Relaxed structures from a DFT study of the gas-phase ligand exchange Ir(Me-amd)(CO)2 + BH3 → IrH(CO)2 + BH2N(C(CH3)(NCH3))(CH3); Me-amd: N,N'-dimethylacetamidinate

They can include metastable forms and fragments. Learned potentials proposed many of the starting structures.

A free molecule (6 C, 9 H, 1 Ir, 2 N and 2 O atoms, singlet), relaxed in ωB97X-D3(BJ):
20
pbc="F F F"
Ir -0.532 0.554 -1.584
C -1.945 -1.343 0.726
H -2.079 -1.266 1.819
H -1.621 -2.375 0.493
H -2.929 -1.19 0.261
N -1.026 -0.35 0.228
C 0.161 -0.09 0.768
C 0.648 -0.679 2.058
H 1.612 -0.252 2.362
H 0.764 -1.768 1.946
H -0.088 -0.504 2.857
N 0.836 0.738 -0.02
C 2.202 1.158 0.178
H 2.42 1.991 -0.506
H 2.378 1.523 1.204
H 2.929 0.353 -0.035
C -1.979 0.142 -2.669
O -2.89 -0.139 -3.307
C 0.295 1.465 -2.973
O 0.845 2.031 -3.806

An intermediate (1 B, 6 C, 12 H, 1 Ir, 2 N and 2 O atoms, singlet), relaxed in ωB97X-D3(BJ):
24
pbc="F F F"
Ir -0.719 0.057 -1.904
C -2.176 -0.512 0.808
H -2.089 -1.384 1.476
H -2.934 -0.754 0.059
H -2.551 0.342 1.398
N -0.907 -0.199 0.153
C 0.16 -0.057 0.924
C 0.047 -0.211 2.42
H 0.959 0.099 2.937
H -0.155 -1.262 2.678
H -0.788 0.389 2.807
N 1.335 0.218 0.357
C 2.557 0.355 1.141
H 3.387 0.518 0.444
H 2.516 1.217 1.826
H 2.777 -0.554 1.725
C -2.522 -0.229 -2.259
O -3.64 -0.406 -2.472
C -0.414 0.3 -3.729
O -0.201 0.452 -4.842
B 1.378 0.379 -1.148
H 0.96 -0.729 -1.697
H 0.57 1.345 -1.484
H 2.452 0.626 -1.617

The reactants' complex (1 B, 6 C, 12 H, 1 Ir, 2 N and 2 O atoms, singlet), relaxed in ωB97X-D3(BJ):
24
pbc="F F F"
Ir -0.468 0.11 -1.704
C -1.809 -2.032 0.396
H -1.661 -2.382 1.427
H -1.683 -2.88 -0.293
H -2.836 -1.654 0.289
N -0.883 -0.983 0.027
C 0.033 -0.457 0.757
C 0.463 -0.813 2.139
H 1.437 -1.326 2.099
H -0.257 -1.466 2.645
H 0.588 0.118 2.71
N 0.633 0.614 0.037
C 2.102 0.612 0.034
H 2.432 1.425 -0.625
H 2.493 0.818 1.044
H 2.502 -0.343 -0.342
C -1.569 -0.637 -2.998
O -2.249 -1.143 -3.771
C 0.221 1.307 -2.952
O 0.664 2.057 -3.693
B 0.047 2.042 0.606
H -1.164 1.928 0.659
H 0.55 2.213 1.71
H 0.413 2.874 -0.204
